Relaxed crystal structures

CrNbO4 (Imma), relaxed in r2SCAN+U:
{"group": "Imma", "cell": {"a": 6.133, "b": 6.45, "c": 6.472}, "sites": [["Cr", "4c", 0.25, 0.25, 0.25], ["Nb", "4e", 0, 0.25, 0.702], ["O", "8h", 0, 0.0553, 0.2766], ["O", "8i", 0.2255, 0.25, 0.943]]}

CrNbO4 (Cmcm), relaxed in r2SCAN+U:
{"group": "Cmcm", "cell": {"a": 6.432, "b": 6.571, "c": 6.148}, "sites": [["Cr", "4a", 0, 0, 0], ["Nb", "4c", 0, 0.5332, 0.25], ["O", "8f", 0, 0.3045, 0.0069], ["O", "8g", 0.1968, -0.0029, 0.25]]}

CoCrO4 (Cmmm), relaxed in r2SCAN+U:
{"group": "Cmmm", "cell": {"a": 6.131, "b": 6.112, "c": 2.878}, "sites": [["Co", "2a", 0, 0, 0], ["Cr", "2c", 0.5, 0, 0.5], ["O", "4g", 0.3014, 0, 0], ["O", "4j", 0, 0.1951, 0.5]]}

CrNbO4 (Imma), relaxed in HSE06:
{"group": "Imma", "cell": {"a": 6.105, "b": 6.424, "c": 6.485}, "sites": [["Cr", "4c", 0.25, 0.25, 0.25], ["Nb", "4e", 0, 0.25, 0.7056], ["O", "8h", 0, 0.0546, 0.2727], ["O", "8i", 0.2293, 0.25, 0.9427]]}
